Relaxed structures: Pnma Ni2Si(001) on Cmcm Ta3N5(001)

2 cells of Ni2Si(001) on 2 of Ta3N5(001), with [010] along [100]; the film is strained by +4.8% and +4.2% in the plane and −3.0% along its normal. The learned potential PET-MAD placed the film on the substrate, for up to three pairs of terminations. DFT then relaxed up to 6 Å on each side of the interface, with the rest of the substrate held and the rest of the film rigid, and the same atoms of each slab alone.

The interface (50 N, 32 Ni, 16 Si and 30 Ta atoms), relaxed in r2SCAN+rVV10:
128
Lattice="3.874 0 0 0 10.2404 0 0 0 51.2" pbc="T T F"
N 1.934 2.02 6.604
N 3.871 7.14 6.604
Ta 3.871 1.461 6.87
Ta 1.934 6.581 6.87
N 1.935 4.817 7.327
N 3.872 9.937 7.327
Ta 1.936 3.241 8.43
Ta 3.873 8.361 8.43
N 3.873 2.507 8.539
N 1.936 7.627 8.539
N 1.939 4.658 9.937
N 0.002 9.778 9.937
N 1.937 1.987 10.341
N 3.873 7.107 10.341
Ta 0.002 1.381 10.539
Ta 1.94 6.501 10.539
Ta 1.937 3.752 11.751
Ta 0 8.872 11.751
N 0 3.158 11.891
N 1.937 8.278 11.891
N 0 0.482 12.359
N 1.937 5.602 12.359
Ta 0 2.016 13.703
N 1.937 2.694 13.703
Ta 1.937 7.136 13.703
N 0 7.814 13.703
N 0 0.482 15.047
N 1.937 5.602 15.047
N 0 3.158 15.514
N 1.937 8.278 15.514
Ta 1.937 3.752 15.654
Ta 0 8.872 15.654
Ta 0 1.369 16.887
Ta 1.937 6.489 16.887
N 1.937 1.963 17.027
N 0 7.083 17.027
N 1.937 4.639 17.495
N 0 9.759 17.495
N 0 2.426 18.839
Ta 1.937 3.104 18.839
N 1.937 7.547 18.839
Ta 0 8.224 18.839
N 1.937 4.639 20.183
N 0 9.759 20.183
N 1.937 1.963 20.65
N 0 7.083 20.65
Ta 0 1.369 20.79
Ta 1.937 6.489 20.79
Ta 1.937 3.752 22.023
Ta 0 8.872 22.023
N 0 3.158 22.163
N 1.937 8.278 22.163
N 0 0.482 22.631
N 1.937 5.602 22.631
Ta 0 2.016 23.975
N 1.937 2.694 23.975
Ta 1.937 7.136 23.975
N 0 7.814 23.975
N 0 0.482 25.319
N 1.937 5.602 25.319
N 0 3.158 25.786
N 1.937 8.278 25.786
Ta 1.937 3.752 25.926
Ta 0 8.872 25.926
Ta 3.865 1.381 27.151
Ta 1.946 6.501 27.151
N 1.919 1.977 27.319
N 0.018 7.097 27.319
N 1.89 4.645 27.748
N 0.047 9.765 27.748
N 3.819 2.44 29.139
Ta 1.889 3.168 29.146
N 1.992 7.56 29.139
Ta 0.048 8.288 29.146
N 2.121 4.78 30.308
N 3.69 9.899 30.308
Ta 3.706 1.403 30.981
N 1.817 2.124 31.041
Ta 2.105 6.524 30.981
N 0.12 7.244 31.041
Ni 2.356 3.894 31.976
Ni 3.456 9.014 31.977
Ni 1.437 1.834 32.925
Ni 0.499 6.953 32.925
Si 0.466 4.695 33.011
Si 1.472 9.816 33.012
Ni 3.375 0.448 33.784
Ni 2.436 5.566 33.785
Si 3.27 2.656 33.954
Si 2.539 7.774 33.953
Ni 1.272 3.584 34.816
Ni 0.664 8.704 34.815
Ni 1.266 1.081 35.34
Ni 0.671 6.202 35.34
Si 2.805 4.925 35.988
Si 3.007 10.046 35.988
Ni 3.034 2.596 36.237
Ni 2.777 7.717 36.237
Ni 0.901 4.389 37.133
Ni 1.036 9.509 37.132
Si 0.968 2.088 37.43
Si 0.968 7.209 37.43
Ni 2.906 0.816 38.07
Ni 2.906 5.936 38.07
Ni 2.905 3.374 38.7
Ni 2.905 8.494 38.7
Si 0.968 4.645 39.34
Si 0.968 9.765 39.34
Ni 0.969 1.843 39.667
Ni 0.969 6.963 39.667
Ni 2.904 0.104 40.474
Ni 2.904 5.224 40.474
Si 2.905 2.387 40.849
Si 2.905 7.507 40.849
Ni 0.967 3.688 41.451
Ni 0.967 8.808 41.451
Ni 0.968 1.127 42.036
Ni 0.968 6.247 42.036
Si 2.906 4.904 42.672
Si 2.906 10.024 42.672
Ni 2.903 2.716 43.111
Ni 2.903 7.836 43.111
Ni 0.968 4.363 43.866
Ni 0.968 9.483 43.866
Si 0.965 1.981 44.211
Si 0.965 7.102 44.211
Ni 2.902 0.809 44.602
Ni 2.902 5.929 44.602

The strained slab of Pnma Ni2Si(001) alone (32 Ni and 16 Si atoms), relaxed in r2SCAN+rVV10:
48
Lattice="3.874 0 0 0 10.2404 0 0 0 25.92" pbc="T T F"
Ni 2.906 8.463 6.639
Ni 2.905 3.49 7.152
Si 0.969 9.548 7.186
Si 0.968 4.799 7.302
Ni 0.968 7.085 7.605
Ni 0.97 1.628 7.661
Ni 2.906 10.235 8.327
Ni 2.905 5.516 8.397
Si 2.905 7.719 8.723
Si 2.907 2.16 8.848
Ni 0.976 3.675 9.313
Ni 0.969 8.861 9.471
Ni 0.967 6.266 10.006
Ni 0.97 1.14 10.084
Si 2.905 4.987 10.592
Si 2.907 10.051 10.63
Ni 2.908 2.726 10.982
Ni 2.906 7.761 10.962
Ni 0.969 4.423 11.786
Ni 0.97 9.539 11.836
Si 0.97 2.123 12.113
Si 0.97 7.243 12.113
Ni 2.908 0.85 12.754
Ni 2.908 5.97 12.754
Ni 2.907 3.408 13.383
Ni 2.907 8.528 13.383
Si 0.97 4.679 14.023
Si 0.97 9.8 14.023
Ni 0.97 1.877 14.35
Ni 0.97 6.998 14.35
Ni 2.906 0.139 15.157
Ni 2.906 5.259 15.157
Si 2.907 2.421 15.532
Si 2.907 7.541 15.532
Ni 0.969 3.722 16.134
Ni 0.969 8.842 16.134
Ni 0.969 1.161 16.719
Ni 0.969 6.281 16.719
Si 2.908 4.938 17.355
Si 2.908 10.059 17.355
Ni 2.905 2.75 17.794
Ni 2.905 7.871 17.794
Ni 0.969 4.397 18.549
Ni 0.969 9.517 18.549
Si 0.966 2.016 18.894
Si 0.966 7.136 18.894
Ni 2.903 0.843 19.285
Ni 2.903 5.963 19.285

The interface (50 N, 32 Ni, 16 Si and 30 Ta atoms), relaxed in r2SCAN+rVV10:
128
Lattice="3.874 0 0 0 10.2404 0 0 0 51.2" pbc="T T F"
N 1.934 2.02 6.566
N 3.871 7.14 6.566
Ta 3.871 1.461 6.832
Ta 1.934 6.581 6.832
N 1.935 4.817 7.289
N 3.872 9.937 7.289
Ta 1.936 3.241 8.392
Ta 3.873 8.361 8.392
N 3.873 2.507 8.502
N 1.936 7.627 8.502
N 1.939 4.658 9.9
N 0.002 9.778 9.9
N 1.937 1.987 10.303
N 3.873 7.107 10.303
Ta 0.002 1.381 10.501
Ta 1.94 6.501 10.501
Ta 1.937 3.752 11.714
Ta 0 8.872 11.714
N 0 3.158 11.854
N 1.937 8.278 11.854
N 0 0.482 12.321
N 1.937 5.602 12.321
Ta 0 2.016 13.665
N 1.937 2.694 13.665
Ta 1.937 7.136 13.665
N 0 7.814 13.665
N 0 0.482 15.009
N 1.937 5.602 15.009
N 0 3.158 15.476
N 1.937 8.278 15.476
Ta 1.937 3.752 15.616
Ta 0 8.872 15.616
Ta 0 1.369 16.85
Ta 1.937 6.489 16.85
N 1.937 1.963 16.99
N 0 7.083 16.99
N 1.937 4.639 17.457
N 0 9.759 17.457
N 0 2.426 18.801
Ta 1.937 3.104 18.801
N 1.937 7.547 18.801
Ta 0 8.224 18.801
N 1.937 4.639 20.145
N 0 9.759 20.145
N 1.937 1.963 20.613
N 0 7.083 20.613
Ta 0 1.369 20.753
Ta 1.937 6.489 20.753
Ta 1.937 3.752 21.986
Ta 0 8.872 21.986
N 0 3.158 22.126
N 1.937 8.278 22.126
N 0 0.482 22.593
N 1.937 5.602 22.593
Ta 0 2.016 23.937
N 1.937 2.694 23.937
Ta 1.937 7.136 23.937
N 0 7.814 23.937
N 0 0.482 25.281
N 1.937 5.602 25.281
N 0 3.158 25.749
N 1.937 8.278 25.749
Ta 1.937 3.752 25.889
Ta 0 8.872 25.889
Ta 3.834 1.378 27.099
Ta 1.978 6.497 27.099
N 1.89 1.969 27.226
N 0.048 7.09 27.229
N 1.951 4.662 27.767
N 3.861 9.783 27.769
N 3.779 2.438 29.003
N 2.032 7.567 29.001
Ta 1.841 3.103 29.081
Ta 0.097 8.23 29.084
N 1.8 1.749 30.642
N 1.79 4.451 30.638
N 0.139 6.868 30.637
Ta 3.714 1.237 30.736
Ta 2.098 6.359 30.726
N 0.135 9.567 30.66
Si 1.45 3.993 32.342
Si 0.467 9.084 32.36
Ni 1.484 1.713 32.526
Ni 0.452 6.793 32.52
Ni 3.363 3.202 33.236
Ni 2.434 8.263 33.24
Si 3.299 0.973 33.601
Si 2.521 6.03 33.583
Ni 0.65 5.03 34.294
Ni 1.29 10.144 34.255
Ni 1.19 2.406 34.917
Ni 0.717 7.534 34.906
Si 2.974 3.703 35.507
Si 2.807 8.813 35.501
Ni 3.041 0.898 35.819
Ni 2.734 6.038 35.81
Ni 1.003 4.244 36.66
Ni 0.907 9.366 36.652
Si 1.038 1.405 36.999
Si 0.865 6.528 36.994
Ni 2.89 2.724 37.617
Ni 2.89 7.844 37.617
Ni 2.891 0.166 38.242
Ni 2.891 5.286 38.242
Si 0.953 4.014 38.884
Si 0.953 9.134 38.884
Ni 0.953 1.696 39.213
Ni 0.953 6.816 39.213
Ni 2.889 3.442 40.036
Ni 2.889 8.562 40.036
Si 2.889 1.146 40.32
Si 2.889 6.266 40.32
Ni 0.95 4.933 41.014
Ni 0.95 10.053 41.014
Ni 0.951 2.384 41.652
Ni 0.951 7.504 41.652
Si 2.89 3.723 42.26
Si 2.89 8.843 42.26
Ni 2.888 0.86 42.477
Ni 2.888 5.981 42.477
Ni 0.954 4.176 43.487
Ni 0.954 9.296 43.487
Si 0.954 1.364 43.918
Si 0.954 6.484 43.918
Ni 2.891 2.65 44.193
Ni 2.891 7.77 44.193
Ni 2.889 0.081 44.643
Ni 2.889 5.201 44.643

The strained slab of Pnma Ni2Si(001) alone (32 Ni and 16 Si atoms), relaxed in r2SCAN+rVV10:
48
Lattice="3.874 0 0 0 10.2404 0 0 0 25.6" pbc="T T F"
Si 0.966 4.193 6.57
Si 0.946 8.813 6.778
Ni 0.947 6.546 6.853
Ni 0.969 1.956 7.017
Ni 2.883 8.135 7.641
Ni 2.903 3.472 7.68
Si 2.886 5.876 7.815
Si 2.908 1.176 7.938
Ni 0.979 10.159 8.538
Ni 0.95 4.959 8.75
Ni 0.949 7.577 9.186
Ni 0.959 2.465 9.407
Si 2.89 8.815 9.812
Si 2.894 3.815 9.92
Ni 2.888 6.144 10.113
Ni 2.9 0.852 10.17
Ni 0.955 9.358 10.996
Ni 0.956 4.349 11.092
Si 0.953 6.628 11.312
Si 0.959 1.365 11.377
Ni 2.891 2.748 11.977
Ni 2.891 7.868 11.977
Ni 2.892 0.189 12.602
Ni 2.892 5.31 12.602
Si 0.954 4.038 13.243
Si 0.954 9.158 13.243
Ni 0.954 1.72 13.573
Ni 0.954 6.84 13.573
Ni 2.89 3.466 14.395
Ni 2.89 8.586 14.395
Si 2.89 1.169 14.679
Si 2.89 6.29 14.679
Ni 0.951 4.956 15.373
Ni 0.951 10.076 15.373
Ni 0.952 2.407 16.011
Ni 0.952 7.527 16.011
Si 2.891 3.746 16.619
Si 2.891 8.867 16.619
Ni 2.889 0.884 16.836
Ni 2.889 6.004 16.836
Ni 0.955 4.199 17.847
Ni 0.955 9.319 17.847
Si 0.955 1.388 18.277
Si 0.955 6.508 18.277
Ni 2.892 2.674 18.553
Ni 2.892 7.794 18.553
Ni 2.89 0.105 19.003
Ni 2.89 5.225 19.003

The interface (50 N, 32 Ni, 16 Si and 30 Ta atoms), relaxed in r2SCAN+rVV10:
128
Lattice="3.874 0 0 0 10.2404 0 0 0 51.84" pbc="T T F"
N 1.934 2.02 6.748
N 3.871 7.14 6.748
Ta 3.871 1.461 7.013
Ta 1.934 6.581 7.013
N 1.935 4.817 7.47
N 3.872 9.937 7.47
Ta 1.936 3.241 8.573
Ta 3.873 8.361 8.573
N 3.873 2.507 8.683
N 1.936 7.627 8.683
N 1.939 4.658 10.081
N 0.002 9.778 10.081
N 1.937 1.987 10.485
N 3.873 7.107 10.485
Ta 0.002 1.381 10.682
Ta 1.94 6.501 10.682
Ta 1.937 3.752 11.895
Ta 0 8.872 11.895
N 0 3.158 12.035
N 1.937 8.278 12.035
N 0 0.482 12.502
N 1.937 5.602 12.502
Ta 0 2.016 13.846
N 1.937 2.694 13.846
Ta 1.937 7.136 13.846
N 0 7.814 13.846
N 0 0.482 15.19
N 1.937 5.602 15.19
N 0 3.158 15.658
N 1.937 8.278 15.658
Ta 1.937 3.752 15.798
Ta 0 8.872 15.798
Ta 0 1.369 17.031
Ta 1.937 6.489 17.031
N 1.937 1.963 17.171
N 0 7.083 17.171
N 1.937 4.639 17.638
N 0 9.759 17.638
N 0 2.426 18.982
Ta 1.937 3.104 18.982
N 1.937 7.547 18.982
Ta 0 8.224 18.982
N 1.937 4.639 20.326
N 0 9.759 20.326
N 1.937 1.963 20.794
N 0 7.083 20.794
Ta 0 1.369 20.934
Ta 1.937 6.489 20.934
Ta 1.937 3.752 22.167
Ta 0 8.872 22.167
N 0 3.158 22.307
N 1.937 8.278 22.307
N 0 0.482 22.774
N 1.937 5.602 22.774
Ta 0 2.016 24.118
N 1.937 2.694 24.118
Ta 1.937 7.136 24.118
N 0 7.814 24.118
N 0 0.482 25.462
N 1.937 5.602 25.462
N 0 3.158 25.93
N 1.937 8.278 25.93
Ta 1.937 3.752 26.07
Ta 0 8.872 26.07
Ta 3.837 1.373 27.285
Ta 1.976 6.493 27.284
N 1.893 1.964 27.404
N 0.046 7.085 27.405
N 1.951 4.656 27.947
N 3.861 9.776 27.947
N 3.784 2.432 29.185
N 2.03 7.552 29.186
Ta 1.847 3.087 29.259
Ta 0.092 8.208 29.26
N 1.806 1.694 30.782
N 1.821 4.417 30.829
N 0.135 6.815 30.785
N 0.119 9.539 30.829
Ta 3.714 1.206 30.924
Ta 2.102 6.323 30.921
Si 1.468 4.014 32.549
Si 0.489 9.146 32.549
Ni 1.482 1.649 32.67
Ni 0.474 6.785 32.671
Ni 3.385 3.066 33.391
Ni 2.445 8.192 33.39
Ni 3.255 0.501 33.862
Ni 2.577 5.62 33.852
Si 1.112 1.781 34.806
Si 0.854 6.894 34.806
Ni 0.953 4.179 34.955
Ni 1.004 9.294 34.958
Ni 3.014 2.381 35.826
Ni 2.825 7.497 35.823
Si 2.891 4.695 36.081
Si 2.943 9.812 36.083
Ni 1.03 0.778 36.818
Ni 0.931 5.898 36.82
Ni 1.009 3.347 37.388
Ni 0.956 8.467 37.388
Si 2.918 2.072 38.032
Si 2.918 7.192 38.032
Ni 2.918 4.874 38.362
Ni 2.918 9.994 38.362
Ni 0.981 1.471 39.189
Ni 0.981 6.591 39.189
Si 0.98 4.274 39.517
Si 0.98 9.395 39.517
Ni 2.918 3.001 40.158
Ni 2.918 8.122 40.158
Ni 2.92 0.427 40.777
Ni 2.92 5.547 40.777
Si 0.984 1.716 41.427
Si 0.984 6.837 41.427
Ni 0.983 4.039 41.746
Ni 0.983 9.159 41.746
Ni 2.919 2.288 42.528
Ni 2.919 7.409 42.528
Si 2.921 4.592 42.919
Si 2.921 9.712 42.919
Ni 0.981 0.788 43.58
Ni 0.981 5.908 43.58
Ni 0.984 3.213 44.088
Ni 0.984 8.333 44.088
Si 2.922 1.966 44.751
Si 2.922 7.087 44.751
Ni 2.918 4.807 45.075
Ni 2.918 9.927 45.075

The strained slab of Pnma Ni2Si(001) alone (32 Ni and 16 Si atoms), relaxed in r2SCAN+rVV10:
48
Lattice="3.874 0 0 0 10.2404 0 0 0 25.6" pbc="T T F"
Ni 0.997 1.518 6.553
Ni 0.997 6.638 6.553
Si 0.997 4.28 6.773
Si 0.997 9.4 6.773
Ni 2.934 3.015 7.388
Ni 2.934 8.135 7.388
Ni 2.934 0.378 7.847
Ni 2.934 5.498 7.847
Si 0.997 1.711 8.675
Si 0.997 6.831 8.675
Ni 0.997 4.03 8.997
Ni 0.997 9.151 8.997
Ni 2.934 2.308 9.77
Ni 2.934 7.428 9.77
Si 2.934 4.635 10.079
Si 2.934 9.755 10.079
Ni 0.997 0.759 10.748
Ni 0.997 5.879 10.748
Ni 0.997 3.312 11.387
Ni 0.997 8.433 11.387
Si 2.934 2.055 12
Si 2.934 7.175 12
Ni 2.934 4.857 12.33
Ni 2.934 9.977 12.33
Ni 0.997 1.454 13.157
Ni 0.997 6.574 13.157
Si 0.996 4.257 13.485
Si 0.996 9.377 13.485
Ni 2.934 2.984 14.125
Ni 2.934 8.104 14.125
Ni 2.936 0.409 14.745
Ni 2.936 5.53 14.745
Si 0.999 1.699 15.395
Si 0.999 6.819 15.395
Ni 0.999 4.021 15.714
Ni 0.999 9.142 15.714
Ni 2.935 2.271 16.496
Ni 2.935 7.391 16.496
Si 2.937 4.574 16.887
Si 2.937 9.694 16.887
Ni 0.997 0.77 17.548
Ni 0.997 5.891 17.548
Ni 1 3.195 18.056
Ni 1 8.316 18.056
Si 2.938 1.949 18.719
Si 2.938 7.069 18.719
Ni 2.934 4.789 19.043
Ni 2.934 9.909 19.043
